Relaxed structures from a DFT study of these cases:
- an inhibitor layer of hexamethyldisilazane (bound by SiMe3(NHSiMe3) + H* → SiC3H9* + SiC3H11N) on amorphous HfO2 with 6.7 OH per nm²
- a full inhibitor layer of hexamethyldisilazane (bound by SiMe3(NHSiMe3) + H* → SiC3H9* + SiC3H11N) on amorphous HfO2 with 6.7 OH per nm²

They can include metastable forms and reference structures, such as a clean host or a free molecule. Learned potentials proposed many of the starting structures, and made any amorphous part.

A slab (C6H30Hf28O63Si2), relaxed in r2SCAN+rVV10 with the first 49 atoms held:
129
Lattice="11.0452 0 0 -0.3012 10.8186 0 0 0 30" pbc="T T F"
H 3.936 6.808 6
O 4.147 7.473 6.655
H 0.503 1.544 7.021
H 2.618 3.776 7.005
O 1.034 0.885 7.479
O 1.971 3.436 7.627
H 6.892 8.544 7.691
O 1.544 9.102 7.87
O 9.528 8.735 8.066
Hf 3.057 7.979 8.209
H 4.377 10.627 8.22
O 2.018 6.307 8.3
O 4.565 9.685 8.312
O 6.901 8.257 8.61
Hf -0.088 9.996 8.559
O 10.165 4.413 8.75
Hf 2.333 1.742 8.914
O 4.261 1.958 8.916
Hf 1.026 4.792 8.981
H 6.879 6.044 8.958
O 9.872 0.572 9.287
O 6.962 5.309 9.578
O 7.571 2.533 9.751
Hf 8.725 8.243 9.782
O 1.72 0.124 9.932
Hf 5.617 9.168 10.042
O 1.548 3.061 10.13
Hf 8.717 4.309 10.109
O 3.958 7.954 10.117
Hf 5.618 2.347 10.356
O 9.403 6.454 10.389
O 10.53 9.066 10.431
O 5.564 0.263 10.567
Hf 8.797 1.012 10.78
O 7.66 9.826 10.836
O 0.983 5.385 10.872
O 5.046 4.194 10.951
O 6.887 7.56 10.973
O 9.74 2.813 11.216
Hf 6.206 5.764 11.69
O 1.466 8.172 11.661
Hf 0.733 10.249 11.7
Hf -0.152 6.857 11.828
Hf 0.517 3.438 11.92
O 7.726 4.499 11.956
O 4.279 2.079 12.061
O 6.846 1.814 12.203
Hf 3.387 7.977 12.179
O 5.192 9.052 12.168
O 9.965 0.175 12.262
O 0.995 1.49 12.348
O 4.181 6.12 12.351
Hf 5.161 0.299 12.631
O 10.289 5.043 12.597
O 2.787 10.186 12.55
Hf 7.386 8.702 12.741
Hf 4.046 3.959 12.823
O 9.407 8.103 12.789
O 2.079 3.982 13.153
O 6.751 6.894 13.472
O 6.705 10.469 13.477
Hf 7.489 3.148 13.593
O 5.809 4.308 13.621
O 0.446 9.912 13.73
O 0.378 6.884 13.919
Hf 10.789 1.071 13.993
O -0.057 3.163 14.213
O 3.001 8.109 14.238
O 8.864 1.746 14.276
O 4.468 0.059 14.53
Hf 10.229 5.162 14.581
Hf 10.147 8.611 14.749
O 8.287 4.708 14.824
O 7.944 8.776 14.835
Hf 2.249 10.082 14.755
O 3.883 2.801 14.921
O 6.546 1.89 15.038
H 5.789 4.891 14.976
Hf 7.902 0.15 15.138
O 1.562 1.234 15.077
Hf 1.873 3.342 15.119
O 3.216 5.221 15.119
Hf 7.431 6.709 15.371
Hf 1.908 6.818 15.369
O 9.622 10.533 15.397
O 9.465 6.851 15.625
O 0.756 5.05 15.811
O 5.875 5.344 15.896
O 0.989 8.635 15.866
Hf 4.872 1.409 15.97
O 3.097 10.753 16.695
O 6.215 10.799 16.694
Hf 4.178 4.82 16.897
O 6.653 7.707 16.939
H 6.088 9.884 17.001
H 10.455 2.83 17.225
O 2.496 3.498 17.184
O 2.957 6.601 17.181
H 2.776 0.026 17.421
H 0.28 1.308 17.448
O 5.083 2.906 17.47
H 6.078 7.197 17.519
C 0.019 2.253 17.93
H 5.862 3.019 18.021
H 3 7.137 17.976
Si 1.517 3.214 18.5
H 0.461 5.441 18.518
O 4.891 5.474 18.636
H 10.424 2.024 18.788
H 4.534 8.501 19.124
H 2.82 1.257 19.345
C 0.987 4.832 19.256
H 7.391 7.175 19.445
H 1.846 5.404 19.617
C 2.505 2.227 19.738
H 3.41 2.772 20.015
Si 5.156 6.262 20.042
H 3.167 7.789 20.006
C 4.255 7.911 20.003
H 0.32 4.665 20.106
H 7.531 5.611 20.252
C 6.986 6.559 20.252
H 1.93 2.045 20.65
H 4.502 8.512 20.882
H 7.199 7.063 21.198
H 3.451 5.041 21.392
H 5.038 4.282 21.53
C 4.522 5.244 21.475
H 4.688 5.761 22.423
